Relaxed structures from a DFT study of B at the Σ3 (112)[1-10] symmetric tilt grain boundary in fcc Ir

They can include metastable forms and reference structures, such as a clean host or a free molecule. Learned potentials proposed many of the starting structures, and made any amorphous part.

A bicrystal and its third vector (BIr128), relaxed in r2SCAN:
129
Lattice="5.4376 6.6597 -0.0001 -5.4376 6.6597 0 -0.0001 -0.0002 25.6216" pbc="T T T"
Ir -0.681 1.606 0.54
Ir -3.401 8.265 0.539
Ir -0.682 8.265 0.54
Ir 2.037 8.266 0.539
Ir -4.76 6.099 1.377
Ir -2.041 6.099 1.377
Ir 0.678 6.098 1.377
Ir 3.397 6.098 1.377
Ir -0.682 3.863 2.007
Ir 2.037 3.863 2.006
Ir -0.682 10.523 2.006
Ir 2.037 10.522 2.004
Ir 0.678 1.665 2.842
Ir -2.041 8.325 2.842
Ir 0.678 8.324 2.84
Ir 3.396 8.324 2.84
Ir -3.401 6.099 3.701
Ir -0.681 6.098 3.702
Ir 2.037 6.097 3.702
Ir 4.755 6.098 3.702
Ir -2.042 3.88 4.388
Ir 0.678 3.88 4.39
Ir -2.041 10.54 4.39
Ir 0.678 10.539 4.388
Ir -0.683 1.669 5.217
Ir -3.401 8.329 5.217
Ir -0.681 8.328 5.217
Ir 2.037 8.327 5.213
Ir -4.759 6.113 6.038
Ir -2.042 6.113 6.038
Ir 0.678 6.114 6.041
Ir 3.397 6.114 6.041
Ir -0.687 3.881 6.739
Ir 2.037 3.881 6.744
Ir -0.677 10.541 6.739
Ir 2.037 10.539 6.745
Ir 0.676 1.665 7.568
Ir -2.039 8.324 7.568
Ir 0.679 8.324 7.571
Ir 3.395 8.324 7.571
Ir -3.4 6.109 8.39
Ir -0.682 6.115 8.391
Ir 2.037 6.116 8.395
Ir 4.756 6.115 8.391
Ir -2.042 3.892 9.084
Ir 0.67 3.889 9.073
Ir -2.033 10.549 9.073
Ir 0.679 10.552 9.084
Ir -0.68 1.67 9.949
Ir -3.401 8.316 9.918
Ir -0.684 8.33 9.949
Ir 2.037 8.333 9.951
Ir -4.755 6.126 10.783
Ir -2.046 6.126 10.783
Ir 0.669 6.137 10.783
Ir 3.405 6.137 10.783
Ir -0.7 3.901 11.404
Ir 2.037 3.957 11.354
Ir -0.664 10.561 11.404
Ir 2.037 10.556 11.424
Ir 0.648 1.699 12.263
Ir -2.012 8.359 12.263
Ir 0.677 8.38 12.262
Ir 3.397 8.38 12.262
B 2.037 3.146 13.271
Ir 0.662 5.075 13.344
Ir 3.412 5.075 13.344
Ir -2.039 5.042 13.357
Ir 0.675 11.701 13.357
Ir -3.401 7.179 14.203
Ir -0.667 7.212 14.204
Ir 2.037 7.243 14.197
Ir 4.741 7.212 14.204
Ir -2.035 2.794 14.84
Ir 0.656 2.778 14.833
Ir -2.019 9.438 14.833
Ir 0.671 9.453 14.84
Ir -3.401 4.984 15.669
Ir -0.688 4.996 15.679
Ir 2.037 5.024 15.69
Ir -0.676 11.655 15.679
Ir -4.762 7.228 16.529
Ir -2.039 7.228 16.529
Ir 0.679 7.225 16.531
Ir 3.396 7.225 16.531
Ir 2.037 2.786 17.248
Ir 2.037 9.443 17.231
Ir -0.686 2.785 17.25
Ir -0.678 9.445 17.25
Ir -2.041 4.994 18.047
Ir 0.678 4.997 18.049
Ir 3.397 4.997 18.049
Ir 0.678 11.654 18.047
Ir -3.401 7.211 18.87
Ir -0.682 7.211 18.871
Ir 2.037 7.211 18.875
Ir 4.756 7.211 18.871
Ir -2.046 2.783 19.592
Ir 0.677 2.786 19.584
Ir -2.04 9.446 19.584
Ir 0.682 9.443 19.592
Ir -3.401 5.002 20.403
Ir -0.682 5 20.403
Ir 2.037 5.001 20.404
Ir -0.681 11.66 20.403
Ir -4.76 7.212 21.225
Ir -2.041 7.212 21.225
Ir 0.677 7.211 21.229
Ir 3.397 7.211 21.229
Ir -0.68 2.77 21.921
Ir 2.037 2.771 21.922
Ir -0.683 9.43 21.921
Ir 2.037 9.43 21.919
Ir -2.041 4.998 22.78
Ir 0.678 4.997 22.779
Ir 3.396 4.997 22.779
Ir 0.678 11.658 22.78
Ir -3.401 7.195 23.611
Ir -0.681 7.196 23.612
Ir 2.037 7.196 23.612
Ir 4.755 7.196 23.612
Ir -2.042 2.772 24.247
Ir 0.677 2.771 24.246
Ir -2.041 9.43 24.246
Ir 0.678 9.432 24.247
Ir -3.401 4.941 25.08
Ir -0.682 4.939 25.081
Ir 2.037 4.94 25.08
Ir -0.682 11.599 25.081

A bicrystal and its third vector (BIr64), relaxed in r2SCAN:
65
Lattice="5.4376 0 0 2.7188 6.6597 0.0005 0 0.002 25.672" pbc="T T T"
Ir 2.04 1.604 0.541
Ir 4.758 1.603 0.542
Ir 3.399 6.098 1.381
Ir 6.119 6.098 1.381
Ir 2.04 3.861 2.006
Ir 4.759 3.863 2.008
Ir 0.681 1.664 2.842
Ir 3.399 1.665 2.842
Ir 4.759 6.096 3.705
Ir 7.478 6.097 3.705
Ir 3.399 3.879 4.39
Ir 6.119 3.879 4.39
Ir 2.04 1.668 5.217
Ir 4.759 1.667 5.218
Ir 3.399 6.113 6.044
Ir 6.119 6.113 6.044
Ir 2.04 3.881 6.748
Ir 4.759 3.883 6.737
Ir 3.402 1.665 7.575
Ir 6.116 1.665 7.575
Ir 4.759 6.118 8.392
Ir 7.478 6.11 8.395
Ir 3.408 3.887 9.079
Ir 6.11 3.887 9.079
Ir 2.04 1.657 9.928
Ir 4.759 1.673 9.958
Ir 3.41 6.133 10.79
Ir 6.108 6.133 10.79
Ir 4.759 3.908 11.405
Ir 2.04 3.957 11.375
Ir 3.424 1.695 12.283
Ir 6.093 1.695 12.283
B 2.039 3.147 13.304
Ir 3.416 5.071 13.376
Ir 6.101 5.071 13.376
Ir 4.758 0.549 14.239
Ir 2.039 0.539 14.256
Ir 3.422 2.781 14.875
Ir 6.094 2.781 14.875
Ir 4.758 4.997 15.735
Ir 7.477 5.016 15.736
Ir 0.678 0.573 16.577
Ir 3.401 0.573 16.577
Ir 2.039 2.788 17.3
Ir 4.758 2.795 17.322
Ir 3.397 5.001 18.095
Ir 6.118 5.001 18.095
Ir 2.039 0.555 18.922
Ir 4.758 0.56 18.921
Ir 3.393 2.79 19.645
Ir 6.122 2.79 19.645
Ir 4.758 5.005 20.454
Ir 7.477 5.008 20.456
Ir 0.68 0.557 21.278
Ir 3.398 0.557 21.278
Ir 2.039 2.777 21.974
Ir 4.758 2.775 21.974
Ir 3.399 5.004 22.833
Ir 6.117 5.004 22.833
Ir 2.039 0.545 23.662
Ir 4.758 0.541 23.666
Ir 3.399 2.777 24.3
Ir 6.118 2.777 24.3
Ir 2.04 4.946 25.133
Ir 4.758 4.947 25.133

A bicrystal and its third vector (BIr32), relaxed in r2SCAN:
33
Lattice="2.7188 0 0 0 6.6597 0.0064 0.0001 0.0245 25.7686" pbc="T T T"
Ir 2.037 1.602 0.544
Ir 0.678 6.097 1.383
Ir 2.037 3.862 2.008
Ir 0.678 1.665 2.845
Ir 2.037 6.094 3.707
Ir 0.678 3.877 4.392
Ir 2.037 1.663 5.221
Ir 0.678 6.112 6.044
Ir 2.037 3.884 6.743
Ir 0.678 1.665 7.583
Ir 2.037 6.112 8.39
Ir 0.678 3.878 9.078
Ir 2.037 1.656 9.941
Ir 0.678 6.135 10.784
Ir 2.037 3.961 11.392
Ir 0.678 1.677 12.332
B 2.037 3.215 13.337
Ir 0.677 5.14 13.394
Ir 2.037 0.558 14.344
Ir 0.677 2.814 14.939
Ir 2.037 5.057 15.849
Ir 0.677 0.622 16.669
Ir 2.037 2.838 17.426
Ir 0.677 5.048 18.181
Ir 2.037 0.604 19.022
Ir 0.677 2.833 19.75
Ir 2.037 5.051 20.55
Ir 0.677 0.602 21.376
Ir 2.037 2.822 22.074
Ir 0.677 5.051 22.931
Ir 2.037 0.59 23.763
Ir 0.678 2.824 24.4
Ir 2.037 4.994 25.231
